Relaxed crystal structures

NaAu3Zr2O6 (C2/m), relaxed in r2SCAN:
{"group": "C2/m", "cell": {"a": 5.778, "b": 9.994, "c": 6.466, "beta": 107.42}, "sites": [["Na", "2a", 0, 0, 0], ["Zr", "4g", 0, 0.3333, 0], ["Au", "2d", 0, 0.5, 0.5], ["Au", "4h", 0, 0.1794, 0.5], ["O", "4i", 0.4321, 0, 0.1727], ["O", "8j", 0.8715, 0.1847, 0.1705]]}

CaAu2Zr3O8 (P-3m1), relaxed in r2SCAN:
{"group": "P-3m1", "cell": {"a": 6.981, "c": 9.047}, "sites": [["Au", "1a", 0, 0, 0], ["Au", "3e", 0.5, 0, 0], ["Ca", "2d", "1/3", "2/3", 0.7006], ["Zr", "6i", 0.1697, 0.8303, 0.3446], ["O", "2c", 0, 0, 0.2237], ["O", "6i", 0.4805, 0.5195, 0.2217], ["O", "2d", "1/3", "2/3", 0.4256], ["O", "6i", 0.8384, 0.1616, 0.4136]]}

CaAg2ZrO4 (P2/c), relaxed in r2SCAN:
{"group": "P2/c", "cell": {"a": 6.554, "b": 6.845, "c": 5.795, "beta": 107.42}, "sites": [["Zr", "2e", 0, 0.1279, 0.25], ["Ca", "2e", 0, 0.6229, 0.25], ["Ag", "2f", 0.5, 0.8919, 0.25], ["Ag", "2f", 0.5, 0.3505, 0.25], ["O", "4g", 0.1668, 0.1061, 0.6256], ["O", "4g", 0.173, 0.6512, 0.6624]]}

CaAu2ZrO4 (P2/c), relaxed in r2SCAN:
{"group": "P2/c", "cell": {"a": 6.43, "b": 6.929, "c": 5.869, "beta": 108.22}, "sites": [["Zr", "2e", 0, 0.1285, 0.25], ["Ca", "2e", 0, 0.6233, 0.25], ["Au", "2f", 0.5, 0.8912, 0.25], ["Au", "2f", 0.5, 0.3514, 0.25], ["O", "4g", 0.166, 0.1056, 0.6256], ["O", "4g", 0.1706, 0.6508, 0.6619]]}

Na2ZrO3 (C2/m), relaxed in r2SCAN:
{"group": "C2/m", "cell": {"a": 5.626, "b": 9.72, "c": 5.772, "beta": 109.41}, "sites": [["Na", "2a", 0, 0, 0], ["Zr", "4g", 0, 0.3324, 0], ["Na", "2d", 0, 0.5, 0.5], ["Na", "4h", 0, 0.158, 0.5], ["O", "4i", 0.7027, 0, 0.2139], ["O", "8j", 0.2566, 0.1848, 0.2113]]}

Ba9Zr8TeO27 (Cm), relaxed in r2SCAN:
{"group": "Cm", "cell": {"a": 17.859, "b": 17.869, "c": 4.236, "beta": 90.34}, "sites": [["Te", "2a", 0.0035, 0, -0.0115], ["Zr", "2a", 0.3338, 0, -0.0012], ["Zr", "2a", 0.6668, 0, 0.0009], ["Zr", "4b", 0.1669, 0.1671, -0.0023], ["Zr", "4b", 0.8322, 0.1678, 0.0021], ["Zr", "4b", -0.0004, 0.3335, 0], ["Ba", "2a", 0.1693, 0, 0.4935], ["Ba", "2a", 0.8339, 0, 0.4947], ["Ba", "2a", 0.5001, 0, 0.4999], ["Ba", "4b", -0.0008, 0.1677, 0.4955], ["Ba", "4b", 0.3333, 0.1665, 0.4997], ["Ba", "4b", 0.6664, 0.1664, 0.4999], ["O", "2a", 1.0081, 0, 0.4277], ["O", "2a", 0.3333, 0, 0.4993], ["O", "2a", 0.6671, 0, 0.5024], ["O", "4b", 0.1657, 0.1661, 0.4984], ["O", "4b", 0.83, 0.1695, 0.5074], ["O", "4b", 0, 0.3332, 0.5009], ["O", "4b", 0.085, 0.0816, 0.9894], ["O", "4b", 0.915, 0.0895, 1.0309], ["O", "4b", 0.2472, 0.2495, 0.0052], ["O", "4b", 0.2503, 0.0835, -0.0007], ["O", "4b", 0.0811, 0.2481, 0.0011], ["O", "4b", 0.4173, 0.0825, 0], ["O", "4b", 0.9141, 0.253, 0.0034], ["O", "4b", 0.7497, 0.0832, 0.0053], ["O", "4b", 0.5835, 0.0836, 0.0022]]}

Ca2Ag3AuZr2O8 (P2), relaxed in r2SCAN:
{"group": "P2", "cell": {"a": 6.532, "b": 6.854, "c": 5.793, "beta": 107.23}, "sites": [["Zr", "1a", 0, 0.128, 0], ["Zr", "1b", 0, 0.8773, 0.5], ["Ca", "1a", 0, 0.6225, 0], ["Ca", "1b", 0, 0.3766, 0.5], ["Ag", "1c", 0.5, 0.8858, 0], ["Ag", "1d", 0.5, 0.107, 0.5], ["Ag", "1c", 0.5, 0.3514, 0], ["Au", "1d", 0.5, 0.6499, 0.5], ["O", "2e", 0.165, 0.1065, 0.3759], ["O", "2e", 0.1645, 0.8922, 0.8741], ["O", "2e", 0.1782, 0.6515, 0.4169], ["O", "2e", 0.1714, 0.3488, 0.9104]]}

Ag2ZrO3 (C2/m), relaxed in r2SCAN:
{"group": "C2/m", "cell": {"a": 5.756, "b": 9.944, "c": 6.679, "beta": 107.11}, "sites": [["Ag", "2a", 0, 0, 0], ["Zr", "4g", 0, 0.3337, 0], ["Ag", "2d", 0, 0.5, 0.5], ["Ag", "4h", 0, 0.1841, 0.5], ["O", "4i", 0.4585, 0, 0.1808], ["O", "8j", 0.8655, 0.1945, 0.1767]]}
